Relaxed structures: P-3m1 SnS2(0001) on R-3m RbTmS2(10-14)

12 cells of SnS2(0001) on 4 of RbTmS2(10-14), with [5-1-40] along [3-2-1-1]; the film is strained by +2.3% and −0.8% in the plane and −0.5% along its normal. The learned potential PET-MAD placed the film on the substrate, for up to three pairs of terminations. DFT then relaxed up to 6 Å on each side of the interface, with the rest of the substrate held and the rest of the film rigid, and the same atoms of each slab alone.

The interface (28 Rb, 152 S, 48 Sn and 28 Tm atoms), relaxed in r2SCAN+rVV10:
256
Lattice="3.9817 8.8867 0 -11.9452 8.8867 0 0 0 56" pbc="T T F"
Rb -7.958 6.901 6.927
Rb -3.977 6.901 6.927
Rb 0.005 6.9 6.927
Rb -7.958 15.787 6.927
S -9.953 9.548 6.984
S -5.971 9.548 6.984
S -1.989 9.548 6.984
S 1.992 9.548 6.984
Tm 0 2.396 7.431
S -1.991 4.309 7.418
Tm -7.963 11.283 7.431
Tm -3.982 11.283 7.431
Tm 0 11.283 7.431
S -9.954 13.196 7.418
S -5.973 13.196 7.418
S -1.991 13.196 7.418
S 0 2.485 10.079
S -7.964 11.372 10.079
S -3.982 11.372 10.079
S 0 11.372 10.079
Tm -1.992 4.403 10.185
Rb -9.952 8.766 10.178
Rb -5.971 8.766 10.178
Rb -1.989 8.766 10.178
Rb 1.993 8.766 10.178
Tm -9.955 13.29 10.185
Tm -5.973 13.29 10.185
Tm -1.992 13.29 10.185
S -7.964 6.242 10.394
S -3.982 6.242 10.394
S -0.001 6.242 10.394
S -7.964 15.129 10.394
S -1.991 4.356 12.97
S -9.954 13.243 12.97
S -5.973 13.243 12.97
S -1.991 13.243 12.97
Rb 0 1.751 13.202
Tm -7.963 6.194 13.202
Tm -3.982 6.194 13.202
Tm 0 6.194 13.202
Rb -7.963 10.637 13.202
Rb -3.982 10.637 13.202
Rb 0 10.637 13.202
Tm -7.963 15.081 13.202
S -9.954 8.032 13.434
S -5.973 8.032 13.434
S -1.991 8.032 13.434
S 1.991 8.032 13.434
S -7.963 6.14 15.921
S -3.982 6.14 15.921
S 0 6.14 15.921
S -7.963 15.027 15.921
Rb -1.991 3.535 16.153
Tm -9.954 7.978 16.153
Tm -5.973 7.978 16.153
Tm -1.991 7.978 16.153
Tm 1.991 7.978 16.153
Rb -9.954 12.421 16.153
Rb -5.973 12.421 16.153
Rb -1.991 12.421 16.153
S 0 0.929 16.385
S -7.963 9.816 16.385
S -3.982 9.816 16.385
S 0 9.816 16.385
S -9.954 7.924 18.872
S -5.973 7.924 18.872
S -1.991 7.924 18.872
S 1.991 7.924 18.872
Tm 0 0.875 19.104
Rb -3.982 5.319 19.104
Rb 0 5.319 19.104
Tm -7.963 9.762 19.104
Tm -3.982 9.762 19.104
Tm 0 9.762 19.104
Rb -7.963 14.205 19.104
Rb -3.982 14.205 19.104
S -1.991 2.713 19.336
S -9.954 11.6 19.336
S -5.973 11.6 19.336
S -1.991 11.6 19.336
S -0.001 9.72 21.845
S -0.003 0.827 21.856
S -7.965 9.719 21.858
S -3.976 9.723 21.859
Tm -1.985 2.641 22.072
Rb 1.991 7.149 22.071
Rb -5.963 7.168 22.086
Rb -2.005 7.157 22.109
Tm -9.962 11.521 22.071
Tm -5.971 11.514 22.073
Tm -1.99 11.529 22.067
Rb -5.969 16.052 22.108
S -3.976 4.51 22.22
S -0.006 4.514 22.224
S -7.961 13.398 22.205
S -3.983 13.404 22.206
S -1.984 2.693 24.795
Tm -3.974 4.549 24.823
Tm -0.007 4.557 24.834
S -9.96 11.584 24.783
S -5.968 11.595 24.794
S -1.996 11.6 24.792
Tm -7.967 13.437 24.79
Tm -3.974 13.458 24.793
Rb 0.001 8.989 25.143
S -5.946 6.291 25.202
S 1.977 6.265 25.209
Rb 0.015 0.071 25.345
S -1.994 6.271 25.276
S -5.975 15.143 25.272
Rb -7.977 8.995 25.404
Rb -3.993 9.014 25.439
S -3.756 3.473 28.347
S -0.354 4.914 28.35
S -6.765 5.682 28.447
S -3.43 7.212 28.402
S -0.083 8.655 28.43
S -3.088 10.861 28.443
S -0.72 1.226 28.456
S -9.683 7.952 28.503
S -6.38 9.397 28.486
S -9.32 11.615 28.483
S -6.047 13.082 28.485
S -8.951 15.334 28.471
Sn -2.504 5.195 29.77
Sn 0.844 6.668 29.841
Sn 0.495 2.987 29.885
Sn -5.494 7.41 29.912
Sn -2.196 8.896 29.907
Sn 1.143 10.383 29.867
Sn -5.158 11.13 29.949
Sn -1.854 12.616 29.868
Sn -4.818 14.813 29.948
Sn -8.484 9.642 29.984
Sn -8.127 13.346 29.962
Sn -7.807 17.046 29.983
S -1.641 3.25 31.284
S -4.566 5.426 31.305
S -1.28 6.884 31.271
S -0.95 10.642 31.313
S 1.685 4.726 31.356
S -7.568 7.66 31.401
S 1.986 8.415 31.351
S -4.274 9.145 31.382
S -10.609 9.927 31.408
S -7.256 11.364 31.419
S -3.915 12.831 31.395
S -6.896 15.07 31.424
S -0.737 1.255 34.378
S -3.724 3.477 34.378
S -0.406 4.958 34.378
S -6.71 5.699 34.378
S -3.392 7.18 34.378
S -9.696 7.92 34.378
S -0.074 8.661 34.378
S -6.378 9.401 34.378
S -3.06 10.883 34.378
S -9.364 11.623 34.378
S -6.046 13.104 34.378
S -9.033 15.326 34.378
Sn 0.479 2.979 35.834
Sn -2.507 5.201 35.834
Sn 0.811 6.682 35.834
Sn -5.494 7.422 35.834
Sn -2.175 8.903 35.834
Sn -8.48 9.644 35.834
Sn 1.143 10.385 35.834
Sn -5.162 11.125 35.834
Sn -1.844 12.606 35.834
Sn -8.148 13.347 35.834
Sn -4.83 14.828 35.834
Sn -7.816 17.05 35.834
S -1.623 3.221 37.289
S 1.695 4.703 37.289
S -4.609 5.443 37.289
S -1.291 6.924 37.289
S -7.596 7.665 37.289
S 2.027 8.405 37.289
S -4.277 9.146 37.289
S -10.582 9.887 37.289
S -0.959 10.627 37.289
S -7.264 11.368 37.289
S -3.946 12.849 37.289
S -6.932 15.07 37.289
S -0.737 1.255 40.275
S -3.724 3.477 40.275
S -0.406 4.958 40.275
S -6.71 5.699 40.275
S -3.392 7.18 40.275
S -9.696 7.92 40.275
S -0.074 8.661 40.275
S -6.378 9.401 40.275
S -3.06 10.883 40.275
S -9.364 11.623 40.275
S -6.046 13.104 40.275
S -9.033 15.326 40.275
Sn 0.479 2.979 41.73
Sn -2.507 5.201 41.73
Sn 0.811 6.682 41.73
Sn -5.494 7.422 41.73
Sn -2.175 8.903 41.73
Sn -8.48 9.644 41.73
Sn 1.143 10.385 41.73
Sn -5.162 11.125 41.73
Sn -1.844 12.606 41.73
Sn -8.148 13.347 41.73
Sn -4.83 14.828 41.73
Sn -7.816 17.05 41.73
S -1.623 3.221 43.186
S 1.695 4.703 43.186
S -4.609 5.443 43.186
S -1.291 6.924 43.186
S -7.596 7.665 43.186
S 2.027 8.405 43.186
S -4.277 9.146 43.186
S -10.582 9.887 43.186
S -0.959 10.627 43.186
S -7.264 11.368 43.186
S -3.946 12.849 43.186
S -6.932 15.07 43.186
S -0.743 1.266 46.17
S -3.729 3.488 46.17
S -0.411 4.969 46.17
S -6.716 5.71 46.17
S -3.398 7.191 46.17
S -9.702 7.931 46.17
S -0.079 8.672 46.17
S -6.384 9.412 46.17
S -3.066 10.893 46.17
S -9.37 11.634 46.17
S -6.052 13.115 46.17
S -9.038 15.337 46.17
Sn 0.475 2.993 47.624
Sn -2.511 5.215 47.624
Sn 0.807 6.696 47.624
Sn -5.498 7.436 47.624
Sn -2.179 8.918 47.624
Sn -8.484 9.658 47.624
Sn 1.139 10.399 47.624
Sn -5.166 11.139 47.624
Sn -1.848 12.62 47.624
Sn -8.152 13.361 47.624
Sn -4.834 14.842 47.624
Sn -7.82 17.064 47.624
S -1.627 3.238 49.079
S 1.691 4.719 49.079
S -4.613 5.46 49.079
S -1.295 6.941 49.079
S -7.6 7.681 49.079
S 2.023 8.422 49.079
S -4.282 9.163 49.079
S -10.586 9.903 49.079
S -0.963 10.644 49.079
S -7.268 11.384 49.079
S -3.95 12.866 49.079
S -6.936 15.087 49.079

The strained slab of P-3m1 SnS2(0001) alone (96 S and 48 Sn atoms), relaxed in r2SCAN+rVV10:
144
Lattice="3.9817 8.8867 0 -11.9452 8.8867 0 0 0 33.6" pbc="T T F"
S -0.739 1.247 6.502
S -3.724 3.468 6.501
S -0.406 4.95 6.501
S -6.71 5.69 6.502
S -3.393 7.171 6.502
S -9.696 7.912 6.502
S -0.074 8.652 6.502
S -6.379 9.393 6.501
S -3.06 10.874 6.502
S -9.366 11.615 6.501
S -6.048 13.096 6.502
S -9.033 15.318 6.501
Sn 0.48 2.972 7.955
Sn -2.505 5.194 7.955
Sn 0.813 6.675 7.955
Sn -5.492 7.416 7.955
Sn -2.174 8.896 7.955
Sn -8.478 9.638 7.955
Sn 1.144 10.377 7.955
Sn -5.161 11.119 7.955
Sn -1.842 12.599 7.955
Sn -8.148 13.34 7.955
Sn -4.829 14.82 7.955
Sn -7.815 17.043 7.955
S -1.621 3.216 9.409
S 1.697 4.697 9.409
S -4.607 5.439 9.409
S -1.289 6.918 9.41
S -7.594 7.659 9.411
S 2.029 8.399 9.411
S -4.275 9.14 9.41
S -10.579 9.881 9.409
S -0.957 10.622 9.41
S -7.263 11.363 9.41
S -3.943 12.843 9.41
S -6.93 15.065 9.41
S -0.744 1.256 12.398
S -3.731 3.478 12.398
S -0.413 4.959 12.398
S -6.717 5.699 12.398
S -3.399 7.181 12.398
S -9.703 7.921 12.398
S -0.081 8.662 12.398
S -6.385 9.402 12.398
S -3.067 10.883 12.398
S -9.371 11.624 12.398
S -6.053 13.105 12.398
S -9.04 15.327 12.398
Sn 0.472 2.98 13.854
Sn -2.514 5.202 13.854
Sn 0.804 6.683 13.854
Sn -5.5 7.423 13.854
Sn -2.182 8.904 13.854
Sn -8.487 9.645 13.854
Sn 1.136 10.386 13.854
Sn -5.169 11.126 13.854
Sn -1.851 12.607 13.854
Sn -8.155 13.348 13.854
Sn -4.837 14.829 13.854
Sn -7.823 17.051 13.854
S -1.63 3.222 15.309
S 1.688 4.704 15.309
S -4.616 5.444 15.309
S -1.298 6.925 15.309
S -7.602 7.666 15.309
S 2.02 8.406 15.309
S -4.284 9.147 15.309
S -10.589 9.887 15.309
S -0.966 10.628 15.309
S -7.271 11.369 15.309
S -3.953 12.85 15.309
S -6.939 15.071 15.309
S -0.744 1.256 18.295
S -3.731 3.478 18.295
S -0.413 4.959 18.295
S -6.717 5.699 18.295
S -3.399 7.181 18.295
S -9.703 7.921 18.295
S -0.081 8.662 18.295
S -6.385 9.402 18.295
S -3.067 10.883 18.295
S -9.371 11.624 18.295
S -6.053 13.105 18.295
S -9.04 15.327 18.295
Sn 0.472 2.98 19.751
Sn -2.514 5.202 19.751
Sn 0.804 6.683 19.751
Sn -5.5 7.423 19.751
Sn -2.182 8.904 19.751
Sn -8.487 9.645 19.751
Sn 1.136 10.386 19.751
Sn -5.169 11.126 19.751
Sn -1.851 12.607 19.751
Sn -8.155 13.348 19.751
Sn -4.837 14.829 19.751
Sn -7.823 17.051 19.751
S -1.63 3.222 21.206
S 1.688 4.704 21.206
S -4.616 5.444 21.206
S -1.298 6.925 21.206
S -7.602 7.666 21.206
S 2.02 8.406 21.206
S -4.284 9.147 21.206
S -10.589 9.887 21.206
S -0.966 10.628 21.206
S -7.271 11.369 21.206
S -3.953 12.85 21.206
S -6.939 15.071 21.206
S -0.75 1.267 24.19
S -3.736 3.489 24.19
S -0.418 4.97 24.19
S -6.723 5.71 24.19
S -3.404 7.192 24.19
S -9.709 7.932 24.19
S -0.086 8.673 24.19
S -6.391 9.413 24.19
S -3.073 10.894 24.19
S -9.377 11.635 24.19
S -6.059 13.116 24.19
S -9.045 15.338 24.19
Sn 0.468 2.994 25.644
Sn -2.518 5.216 25.644
Sn 0.8 6.697 25.644
Sn -5.505 7.437 25.644
Sn -2.186 8.918 25.644
Sn -8.491 9.659 25.644
Sn 1.132 10.4 25.644
Sn -5.173 11.14 25.644
Sn -1.854 12.621 25.644
Sn -8.159 13.362 25.644
Sn -4.841 14.843 25.644
Sn -7.827 17.065 25.644
S -1.634 3.239 27.099
S 1.684 4.72 27.099
S -4.62 5.461 27.099
S -1.302 6.942 27.099
S -7.607 7.682 27.099
S 2.016 8.423 27.099
S -4.288 9.164 27.099
S -10.593 9.904 27.099
S -0.97 10.645 27.099
S -7.275 11.385 27.099
S -3.957 12.866 27.099
S -6.943 15.088 27.099
